Relaxed structures: Fd-3m La2Zr2O7(110) on Pm-3m K3AuO(110)

1 cell of La2Zr2O7(110) on 2 of K3AuO(110), with [1-10] along [1-10]; the film is strained by −3.8% and −3.8% in the plane and +3.3% along its normal. The learned potential PET-MAD placed the film on the substrate, for up to three pairs of terminations. DFT then relaxed up to 6 Å on each side of the interface, with the rest of the substrate held and the rest of the film rigid, and the same atoms of each slab alone.

The interface (12 Au, 36 K, 20 La, 82 O and 20 Zr atoms), relaxed in r2SCAN+rVV10:
170
Lattice="0 7.3334 0 -10.371 0 0 0 0 56" pbc="T T F"
K -7.783 2.063 7.051
K -2.598 2.063 7.051
O -7.781 0.08 8.445
O -2.595 0.08 8.445
K -10.369 6.961 8.415
K -5.183 6.961 8.415
Au -5.19 3.418 8.689
Au -0.004 3.418 8.689
K -7.781 5.343 10.106
K -2.596 5.343 10.106
K -7.779 1.646 10.495
K -2.593 1.646 10.495
Au -5.186 0 12.121
Au 0 0 12.121
O -7.778 3.667 12.121
K -5.186 3.667 12.121
O -2.593 3.667 12.121
K 0 3.667 12.121
K -7.778 1.833 13.954
K -2.593 1.833 13.954
K -7.778 5.5 13.954
K -2.593 5.5 13.954
O -7.778 0 15.788
K -5.186 0 15.788
O -2.593 0 15.788
K 0 0 15.788
Au -5.186 3.667 15.788
Au 0 3.667 15.788
K -7.778 1.833 17.621
K -2.593 1.833 17.621
K -7.778 5.5 17.621
K -2.593 5.5 17.621
Au -5.186 0 19.454
Au 0 0 19.454
O -7.778 3.667 19.454
K -5.186 3.667 19.454
O -2.593 3.667 19.454
K 0 3.667 19.454
K -7.778 1.833 21.288
K -2.593 1.833 21.288
K -7.778 5.5 21.288
K -2.593 5.5 21.288
K -5.188 0.039 23.093
K 0 0.011 23.095
O -7.793 0.057 23.116
Au -5.237 3.66 23.088
Au -0.044 3.692 23.135
O -2.572 7.273 23.11
K -2.692 5.38 24.894
K -7.858 5.537 24.875
K -2.491 1.634 25.035
K -7.912 1.907 24.994
Au -4.993 7.166 26.401
K -5.429 3.765 26.648
Au -10.245 0.169 26.65
O -2.753 3.41 26.865
O -8.014 3.883 26.936
K -0.207 4.231 27.027
K -7.505 6.003 28.335
K -8.415 2.216 28.726
La -3.015 2.905 28.91
O -4.71 0.909 29.029
O -4.782 4.992 28.976
Zr -3.533 6.58 29.203
O -1.98 0.689 29.556
O -1.968 5.127 29.559
O -0.364 2.9 30.346
O -10.048 6.568 30.813
Zr -0.646 0.992 31.025
Zr -0.627 4.804 31.036
O -7.083 6.587 31.003
La -5.742 1.105 31.146
O -7.418 2.901 31.077
O -4.223 2.936 31.1
La -5.768 4.707 31.141
O -4.034 6.565 31.142
O -1.915 0.871 32.587
O -1.909 4.943 32.589
O -9.704 1.298 32.688
O -9.703 4.512 32.702
Zr -8.392 2.903 32.917
La -8.336 6.576 32.956
Zr -3.168 6.571 33.047
La -3.317 2.911 33.144
O -4.481 0.742 33.409
O -7.061 1.406 33.415
O -7.062 4.407 33.408
O -4.482 5.074 33.414
Zr -5.775 1.073 35.004
La -0.591 1.073 35.007
O -9.185 2.896 35.007
O -4.878 2.909 35.006
O -1.942 2.909 35.006
Zr -5.778 4.739 35.006
La -0.591 4.739 35.006
O -9.612 6.571 35.007
O -6.673 6.571 35.008
O -2.37 6.579 35.006
O -4.503 0.775 36.647
O -7.05 1.373 36.644
O -4.507 5.039 36.646
O -7.044 4.44 36.651
Zr -8.368 2.907 36.975
La -3.185 2.907 36.975
La -8.368 6.575 36.975
Zr -3.185 6.573 36.974
O -1.859 0.771 37.302
O -9.693 1.377 37.307
O -9.687 4.444 37.303
O -1.865 5.038 37.304
La -5.777 1.073 38.944
Zr -0.592 1.072 38.944
O -7.555 2.912 38.944
O -4.426 2.904 38.945
O -1.487 2.905 38.946
La -5.777 4.739 38.945
Zr -0.59 4.74 38.943
O -10.064 6.575 38.944
O -7.127 6.575 38.945
O -3.999 6.563 38.945
O -1.859 0.773 40.589
O -9.692 1.373 40.584
O -9.688 4.442 40.586
O -1.865 5.039 40.583
Zr -8.37 2.906 40.912
La -3.183 2.908 40.914
La -8.37 6.574 40.913
Zr -3.183 6.574 40.913
O -4.502 0.777 41.242
O -7.051 1.371 41.243
O -7.044 4.438 41.24
O -4.507 5.044 41.246
Zr -5.775 1.073 42.881
La -0.591 1.073 42.883
O -9.185 2.896 42.883
O -4.878 2.909 42.882
O -1.942 2.909 42.883
Zr -5.778 4.739 42.883
La -0.591 4.739 42.883
O -9.612 6.571 42.884
O -6.673 6.571 42.884
O -2.37 6.579 42.883
O -4.482 0.766 44.482
O -7.042 1.403 44.473
O -7.043 4.41 44.478
O -4.483 5.047 44.485
La -3.339 2.906 44.74
Zr -3.205 6.574 44.815
La -8.304 6.574 44.907
Zr -8.351 2.904 44.951
O -9.687 1.323 45.16
O -9.688 4.487 45.152
O -1.91 0.839 45.266
O -1.907 4.976 45.261
O -4.054 6.573 46.745
Zr -0.608 0.984 46.783
O -7.385 2.905 46.798
Zr -0.605 4.827 46.777
O -7.003 6.572 46.782
La -5.826 1.117 46.922
O -4.121 2.904 46.878
La -5.822 4.694 46.909
O -9.993 6.572 46.954
O -0.625 2.907 47.379
O -1.886 0.686 48.342
O -1.886 5.124 48.335
Zr -3.402 6.572 48.595
La -2.986 2.913 48.784
O -4.512 0.923 48.964
O -4.507 4.881 48.961

The strained slab of Fd-3m La2Zr2O7(110) alone (20 La, 70 O and 20 Zr atoms), relaxed in r2SCAN+rVV10:
110
Lattice="0 7.3334 0 -10.371 0 0 0 0 33.6" pbc="T T F"
O -4.517 0.931 6.772
O -4.515 4.886 6.775
La -3.006 2.912 6.96
Zr -3.416 6.577 7.136
O -1.899 0.696 7.394
O -1.9 5.122 7.397
O -0.647 2.909 8.354
La -5.838 1.115 8.815
La -5.836 4.705 8.824
O -10.018 6.575 8.78
O -7.409 2.91 8.946
O -4.171 2.909 8.868
O -7.03 6.576 8.944
Zr -0.617 0.991 8.955
Zr -0.616 4.827 8.957
O -4.066 6.578 8.986
O -1.931 0.851 10.467
O -1.931 4.97 10.469
O -9.706 1.321 10.584
O -9.708 4.496 10.588
Zr -8.368 2.908 10.793
La -8.324 6.577 10.839
Zr -3.219 6.578 10.927
La -3.343 2.91 10.999
O -4.501 0.767 11.253
O -7.061 1.4 11.261
O -7.063 4.419 11.261
O -4.502 5.055 11.251
Zr -5.791 1.077 12.86
La -0.607 1.077 12.862
O -9.201 2.9 12.863
O -4.894 2.913 12.861
O -1.958 2.913 12.862
Zr -5.794 4.743 12.862
La -0.607 4.744 12.862
O -9.627 6.575 12.863
O -6.689 6.575 12.864
O -2.386 6.583 12.862
O -4.519 0.779 14.503
O -7.066 1.377 14.5
O -7.06 4.444 14.507
O -4.523 5.043 14.502
Zr -8.384 2.911 14.831
La -3.201 2.912 14.83
La -8.384 6.579 14.831
Zr -3.201 6.577 14.83
O -1.874 0.775 15.158
O -9.709 1.381 15.163
O -9.703 4.448 15.159
O -1.881 5.042 15.16
La -5.793 1.077 16.8
Zr -0.608 1.076 16.8
O -7.571 2.917 16.8
O -4.442 2.909 16.801
O -1.503 2.909 16.802
La -5.793 4.744 16.801
Zr -0.606 4.744 16.798
O -10.08 6.579 16.8
O -7.143 6.579 16.8
O -4.015 6.567 16.801
O -1.875 0.777 18.445
O -9.708 1.377 18.44
O -9.704 4.446 18.441
O -1.881 5.043 18.439
Zr -8.386 2.911 18.768
La -3.199 2.912 18.77
La -8.386 6.578 18.769
Zr -3.199 6.578 18.769
O -4.518 0.781 19.097
O -7.067 1.376 19.099
O -7.06 4.442 19.096
O -4.523 5.048 19.102
Zr -5.791 1.077 20.737
La -0.607 1.077 20.739
O -9.201 2.9 20.739
O -4.894 2.913 20.738
O -1.958 2.913 20.739
Zr -5.794 4.743 20.738
La -0.607 4.744 20.738
O -9.627 6.575 20.739
O -6.689 6.575 20.74
O -2.386 6.583 20.738
O -4.498 0.77 22.337
O -7.058 1.407 22.329
O -7.059 4.415 22.334
O -4.499 5.051 22.341
La -3.355 2.911 22.596
Zr -3.221 6.578 22.671
Zr -8.366 2.908 22.807
La -8.32 6.579 22.763
O -9.703 1.327 23.016
O -9.704 4.492 23.008
O -1.926 0.843 23.122
O -1.923 4.98 23.117
Zr -0.624 0.988 24.638
Zr -0.621 4.831 24.633
O -7.019 6.576 24.638
O -4.07 6.577 24.6
O -7.401 2.909 24.654
O -4.137 2.908 24.734
La -5.841 1.122 24.778
La -5.838 4.698 24.765
O -10.009 6.576 24.81
O -0.641 2.911 25.235
O -1.902 0.69 26.198
O -1.902 5.128 26.191
Zr -3.418 6.576 26.451
La -3.002 2.917 26.64
O -4.528 0.927 26.82
O -4.523 4.886 26.817
